Relaxed structures from a DFT study of C2H4 adsorbed on 4H-SiC(0001), with one H on each top Si atom

They can include metastable forms and reference structures, such as a clean host or a free molecule. Learned potentials proposed many of the starting structures, and made any amorphous part.

A slab (C50H28Si48), relaxed in r2SCAN+rVV10 with the first 36 atoms held:
126
Lattice="10.6518 0 0 -5.3259 9.2248 0 0 0 32" pbc="T T F"
H 0 0 5
H 5.326 0 5
H 2.663 1.537 5
H 7.989 1.537 5
H 0 3.075 5
H 5.326 3.075 5
H -2.663 4.612 5
H 2.663 4.612 5
H 0 6.15 5
H 5.326 6.15 5
H -2.663 7.687 5
H 2.663 7.687 5
C 0 0 6.098
C 5.326 0 6.098
C 2.663 1.537 6.098
C 7.989 1.537 6.098
C 0 3.075 6.098
C 5.326 3.075 6.098
C -2.663 4.612 6.098
C 2.663 4.612 6.098
C 0 6.15 6.098
C 5.326 6.15 6.098
C -2.663 7.687 6.098
C 2.663 7.687 6.098
Si 3.551 0 6.729
Si 8.877 0 6.729
Si 0.888 1.537 6.729
Si 6.213 1.537 6.729
Si -1.775 3.075 6.729
Si 3.551 3.075 6.729
Si 0.888 4.612 6.729
Si 6.213 4.612 6.729
Si -1.775 6.15 6.729
Si 3.551 6.15 6.729
Si -4.438 7.687 6.729
Si 0.888 7.687 6.729
C 3.551 0 8.617
C 8.877 0 8.617
C 0.888 1.537 8.617
C 6.214 1.537 8.617
C -1.775 3.075 8.617
C 3.551 3.075 8.617
C 0.888 4.612 8.617
C 6.214 4.612 8.617
C -1.775 6.15 8.617
C 3.551 6.15 8.617
C -4.438 7.687 8.617
C 0.888 7.687 8.617
Si 0 0 9.246
Si 5.326 0 9.246
Si 2.663 1.537 9.246
Si 7.989 1.538 9.246
Si 0 3.075 9.246
Si 5.326 3.075 9.246
Si -2.663 4.612 9.246
Si 2.663 4.612 9.246
Si 0 6.15 9.246
Si 5.326 6.15 9.246
Si -2.663 7.687 9.246
Si 2.663 7.687 9.246
C 0 0 11.129
C 5.326 0 11.129
C 2.663 1.538 11.129
C 7.989 1.538 11.129
C 0 3.075 11.129
C 5.326 3.075 11.129
C -2.663 4.612 11.129
C 2.663 4.612 11.129
C 0 6.15 11.129
C 5.326 6.15 11.129
C -2.663 7.687 11.129
C 2.663 7.687 11.129
Si 1.776 0 11.764
Si 7.102 0 11.763
Si -0.887 1.537 11.764
Si 4.438 1.538 11.763
Si 1.776 3.075 11.764
Si 7.102 3.075 11.764
Si -0.887 4.612 11.764
Si 4.439 4.612 11.764
Si -3.55 6.15 11.764
Si 1.775 6.15 11.764
Si -0.887 7.687 11.765
Si 4.438 7.687 11.764
C 1.776 0 13.655
C 7.102 0 13.654
C -0.887 1.537 13.656
C 4.438 1.538 13.654
C 1.776 3.075 13.656
C 7.102 3.075 13.656
C -0.887 4.612 13.655
C 4.439 4.612 13.656
C -3.55 6.15 13.655
C 1.776 6.15 13.655
C -0.887 7.688 13.658
C 4.439 7.687 13.656
Si 0.001 0 14.272
Si 5.327 0.001 14.271
Si 2.664 1.537 14.271
Si 7.989 1.537 14.272
Si 0 3.075 14.272
Si 5.326 3.075 14.272
Si -2.662 4.613 14.273
Si 2.663 4.613 14.272
Si 0 6.149 14.275
Si 5.327 6.15 14.272
Si -2.663 7.687 14.275
Si 2.663 7.687 14.271
H 0.001 0 15.763
H 5.332 0.01 15.76
H 2.665 1.536 15.762
H 7.988 1.535 15.763
H 0 3.075 15.763
H 5.325 3.073 15.763
H -2.662 4.614 15.764
H 2.663 4.614 15.763
H 0.003 6.144 15.764
H 5.327 6.15 15.763
H -2.668 7.687 15.764
H 2.661 7.688 15.762
H 0.723 8.004 17.994
H -1.432 9.196 17.995
C -0.175 7.555 18.404
C -1.334 8.197 18.405
H -0.077 6.556 18.811
H -2.233 7.748 18.812

A slab (C50H28Si48), relaxed in r2SCAN+rVV10 with the first 36 atoms held:
126
Lattice="10.6518 0 0 -5.3259 9.2248 0 0 0 32" pbc="T T F"
H 0 0 5
H 5.326 0 5
H 2.663 1.537 5
H 7.989 1.537 5
H 0 3.075 5
H 5.326 3.075 5
H -2.663 4.612 5
H 2.663 4.612 5
H 0 6.15 5
H 5.326 6.15 5
H -2.663 7.687 5
H 2.663 7.687 5
C 0 0 6.098
C 5.326 0 6.098
C 2.663 1.537 6.098
C 7.989 1.537 6.098
C 0 3.075 6.098
C 5.326 3.075 6.098
C -2.663 4.612 6.098
C 2.663 4.612 6.098
C 0 6.15 6.098
C 5.326 6.15 6.098
C -2.663 7.687 6.098
C 2.663 7.687 6.098
Si 3.551 0 6.729
Si 8.877 0 6.729
Si 0.888 1.537 6.729
Si 6.213 1.537 6.729
Si -1.775 3.075 6.729
Si 3.551 3.075 6.729
Si 0.888 4.612 6.729
Si 6.213 4.612 6.729
Si -1.775 6.15 6.729
Si 3.551 6.15 6.729
Si -4.438 7.687 6.729
Si 0.888 7.687 6.729
C 3.551 0 8.617
C 8.877 0 8.617
C 0.888 1.537 8.617
C 6.214 1.537 8.617
C -1.775 3.075 8.617
C 3.551 3.075 8.617
C 0.888 4.612 8.617
C 6.214 4.612 8.617
C -1.775 6.15 8.617
C 3.551 6.15 8.617
C -4.438 7.687 8.617
C 0.888 7.687 8.617
Si 0 0 9.246
Si 5.326 0 9.246
Si 2.663 1.537 9.246
Si 7.989 1.537 9.246
Si 0 3.075 9.246
Si 5.326 3.075 9.246
Si -2.663 4.612 9.246
Si 2.663 4.612 9.246
Si 0 6.15 9.246
Si 5.326 6.15 9.246
Si -2.663 7.687 9.246
Si 2.663 7.687 9.246
C 0 0 11.129
C 5.326 0 11.129
C 2.663 1.537 11.129
C 7.989 1.537 11.129
C 0 3.075 11.129
C 5.326 3.075 11.129
C -2.663 4.612 11.129
C 2.663 4.612 11.129
C 0 6.15 11.129
C 5.326 6.15 11.129
C -2.663 7.687 11.129
C 2.663 7.687 11.129
Si 1.776 0 11.764
Si 7.102 0 11.764
Si -0.887 1.537 11.763
Si 4.439 1.537 11.764
Si 1.776 3.075 11.764
Si 7.102 3.075 11.764
Si -0.887 4.612 11.764
Si 4.439 4.612 11.764
Si -3.55 6.15 11.764
Si 1.776 6.15 11.764
Si -0.887 7.687 11.764
Si 4.438 7.687 11.764
C 1.776 0 13.656
C 7.101 0 13.657
C -0.888 1.537 13.654
C 4.439 1.538 13.656
C 1.776 3.075 13.656
C 7.102 3.075 13.656
C -0.887 4.612 13.656
C 4.439 4.612 13.655
C -3.55 6.15 13.657
C 1.776 6.15 13.656
C -0.887 7.688 13.654
C 4.439 7.687 13.657
Si 0 0 14.272
Si 5.326 -0.001 14.273
Si 2.663 1.538 14.272
Si 7.99 1.537 14.272
Si 0 3.074 14.272
Si 5.326 3.075 14.272
Si -2.662 4.612 14.272
Si 2.664 4.613 14.274
Si 5.326 6.149 14.273
Si 0 6.151 14.275
Si -2.662 7.687 14.272
Si 2.663 7.686 14.274
H 0 0.002 15.763
H 5.325 -0.001 15.763
H 2.663 1.538 15.763
H 7.992 1.539 15.763
H -0.003 3.066 15.761
H 5.326 3.076 15.763
H -2.662 4.613 15.763
H 2.669 4.612 15.763
H 5.326 6.149 15.763
H -0.001 6.156 15.764
H -2.661 7.687 15.763
H 2.663 7.686 15.764
H -0.695 4.358 17.943
H 1.47 3.189 17.98
C 1.346 4.169 18.428
C 0.181 4.798 18.407
H 0.055 5.78 18.849
H 2.224 4.608 18.887

A slab (C50H28Si48), relaxed in r2SCAN+rVV10 with the first 36 atoms held:
126
Lattice="10.6518 0 0 -5.3259 9.2248 0 0 0 32" pbc="T T F"
H 0 0 5
H 5.326 0 5
H 2.663 1.537 5
H 7.989 1.537 5
H 0 3.075 5
H 5.326 3.075 5
H -2.663 4.612 5
H 2.663 4.612 5
H 0 6.15 5
H 5.326 6.15 5
H -2.663 7.687 5
H 2.663 7.687 5
C 0 0 6.098
C 5.326 0 6.098
C 2.663 1.537 6.098
C 7.989 1.537 6.098
C 0 3.075 6.098
C 5.326 3.075 6.098
C -2.663 4.612 6.098
C 2.663 4.612 6.098
C 0 6.15 6.098
C 5.326 6.15 6.098
C -2.663 7.687 6.098
C 2.663 7.687 6.098
Si 3.551 0 6.729
Si 8.877 0 6.729
Si 0.888 1.537 6.729
Si 6.213 1.537 6.729
Si -1.775 3.075 6.729
Si 3.551 3.075 6.729
Si 0.888 4.612 6.729
Si 6.213 4.612 6.729
Si -1.775 6.15 6.729
Si 3.551 6.15 6.729
Si -4.438 7.687 6.729
Si 0.888 7.687 6.729
C 3.551 0 8.617
C 8.877 0 8.617
C 0.888 1.537 8.617
C 6.214 1.537 8.617
C -1.775 3.075 8.617
C 3.551 3.075 8.617
C 0.888 4.612 8.617
C 6.214 4.612 8.617
C -1.775 6.15 8.617
C 3.551 6.15 8.617
C -4.438 7.687 8.617
C 0.888 7.687 8.617
Si 0 0 9.246
Si 5.326 0 9.246
Si 2.663 1.537 9.246
Si 7.989 1.537 9.246
Si 0 3.075 9.246
Si 5.326 3.075 9.246
Si -2.663 4.612 9.246
Si 2.663 4.612 9.246
Si 0 6.15 9.246
Si 5.326 6.15 9.246
Si -2.663 7.687 9.246
Si 2.663 7.687 9.246
C 0 0 11.129
C 5.326 0 11.129
C 2.663 1.538 11.129
C 7.989 1.537 11.129
C 0 3.075 11.129
C 5.326 3.075 11.129
C -2.663 4.612 11.129
C 2.663 4.612 11.129
C 0 6.15 11.129
C 5.326 6.15 11.129
C -2.663 7.687 11.129
C 2.663 7.687 11.129
Si 1.776 0 11.763
Si 7.102 0 11.764
Si -0.887 1.537 11.764
Si 4.439 1.538 11.764
Si 1.775 3.075 11.764
Si 7.101 3.075 11.764
Si -0.887 4.612 11.764
Si 4.439 4.612 11.764
Si -3.55 6.15 11.765
Si 1.776 6.15 11.764
Si -0.887 7.687 11.763
Si 4.439 7.687 11.764
C 1.775 0 13.655
C 7.101 0 13.656
C -0.887 1.537 13.657
C 4.439 1.538 13.657
C 1.775 3.075 13.656
C 7.101 3.075 13.655
C -0.887 4.612 13.655
C 4.439 4.612 13.655
C -3.55 6.15 13.657
C 1.775 6.15 13.657
C -0.887 7.687 13.655
C 4.438 7.687 13.655
Si 0.001 -0.001 14.272
Si 5.326 -0.001 14.272
Si 2.663 1.537 14.272
Si 7.989 1.538 14.272
Si 0 3.075 14.272
Si 5.327 3.075 14.273
Si -2.663 4.612 14.274
Si 2.664 4.612 14.272
Si 0 6.15 14.271
Si 5.326 6.15 14.275
Si -2.662 7.688 14.273
Si 2.664 7.687 14.272
H 2.662 1.536 15.763
H 7.989 1.538 15.763
H 0 3.076 15.763
H 5.328 3.076 15.764
H -2.66 4.607 15.763
H 2.664 4.612 15.763
H -0.002 6.15 15.763
H 5.321 6.149 15.764
H -2.659 7.694 15.762
H 2.664 7.687 15.763
H -5.324 9.223 15.763
H 0 9.223 15.763
H -1.937 6.393 18.138
H -4.118 7.534 18.145
C -2.844 5.882 18.441
C 6.634 6.496 18.445
H -2.743 4.844 18.736
H 5.725 5.986 18.744

A slab (C50H28Si48), relaxed in r2SCAN+rVV10 with the first 36 atoms held:
126
Lattice="10.6518 0 0 -5.3259 9.2248 0 0 0 32" pbc="T T F"
H 0 0 5
H 5.326 0 5
H 2.663 1.537 5
H 7.989 1.537 5
H 0 3.075 5
H 5.326 3.075 5
H -2.663 4.612 5
H 2.663 4.612 5
H 0 6.15 5
H 5.326 6.15 5
H -2.663 7.687 5
H 2.663 7.687 5
C 0 0 6.098
C 5.326 0 6.098
C 2.663 1.537 6.098
C 7.989 1.537 6.098
C 0 3.075 6.098
C 5.326 3.075 6.098
C -2.663 4.612 6.098
C 2.663 4.612 6.098
C 0 6.15 6.098
C 5.326 6.15 6.098
C -2.663 7.687 6.098
C 2.663 7.687 6.098
Si 3.551 0 6.729
Si 8.877 0 6.729
Si 0.888 1.537 6.729
Si 6.213 1.537 6.729
Si -1.775 3.075 6.729
Si 3.551 3.075 6.729
Si 0.888 4.612 6.729
Si 6.213 4.612 6.729
Si -1.775 6.15 6.729
Si 3.551 6.15 6.729
Si -4.438 7.687 6.729
Si 0.888 7.687 6.729
C 3.551 0 8.617
C 8.877 0 8.617
C 0.888 1.537 8.617
C 6.214 1.537 8.617
C -1.775 3.075 8.617
C 3.551 3.075 8.617
C 0.888 4.612 8.617
C 6.214 4.612 8.617
C -1.775 6.15 8.617
C 3.551 6.15 8.617
C -4.438 7.687 8.617
C 0.888 7.687 8.617
Si 0 0 9.246
Si 5.326 0 9.246
Si 2.663 1.537 9.246
Si 7.989 1.537 9.246
Si 0 3.075 9.246
Si 5.326 3.074 9.246
Si -2.663 4.612 9.246
Si 2.663 4.612 9.246
Si 0 6.15 9.246
Si 5.326 6.15 9.246
Si -2.663 7.687 9.246
Si 2.663 7.687 9.246
C 0 -0.001 11.129
C 5.326 -0.001 11.13
C 2.663 1.537 11.13
C 7.989 1.537 11.129
C 0 3.075 11.129
C 5.326 3.074 11.129
C -2.663 4.612 11.129
C 2.663 4.612 11.129
C 0 6.149 11.129
C 5.326 6.149 11.129
C -2.663 7.687 11.13
C 2.663 7.687 11.129
Si 1.776 0 11.764
Si 7.101 0 11.764
Si -0.887 1.537 11.763
Si 4.438 1.537 11.764
Si 1.775 3.075 11.765
Si 7.101 3.075 11.764
Si -0.887 4.612 11.764
Si 4.439 4.612 11.763
Si -3.55 6.149 11.764
Si 1.775 6.149 11.764
Si -0.887 7.687 11.764
Si 4.439 7.687 11.764
C 1.776 0 13.657
C 7.101 -0.001 13.657
C -0.888 1.536 13.654
C 4.438 1.537 13.657
C 1.775 3.075 13.657
C 7.102 3.074 13.657
C -0.887 4.612 13.655
C 4.439 4.612 13.654
C -3.55 6.149 13.657
C 1.776 6.149 13.655
C -0.887 7.686 13.657
C 4.438 7.687 13.657
Si 0 0 14.272
Si 5.326 0 14.273
Si 2.663 1.538 14.274
Si 7.99 1.537 14.272
Si -0.001 3.074 14.274
Si 5.326 3.075 14.272
Si -2.662 4.612 14.272
Si 2.664 4.612 14.274
Si 0.001 6.148 14.273
Si 5.326 6.149 14.272
Si -2.663 7.687 14.273
Si 2.663 7.686 14.272
H 0 0.002 15.763
H 5.326 -0.001 15.764
H 2.663 1.536 15.765
H 7.991 1.537 15.763
H -0.009 3.07 15.762
H 5.324 3.076 15.763
H -2.661 4.612 15.763
H 2.671 4.617 15.762
H 0.002 6.146 15.764
H 5.325 6.147 15.763
H -2.663 7.687 15.764
H 2.662 7.685 15.763
C 1.783 3.101 18.44
H 2.866 3.103 18.41
C 1.085 4.227 18.437
H 1.568 5.196 18.403
H 1.298 2.131 18.468
H 0.001 4.225 18.462
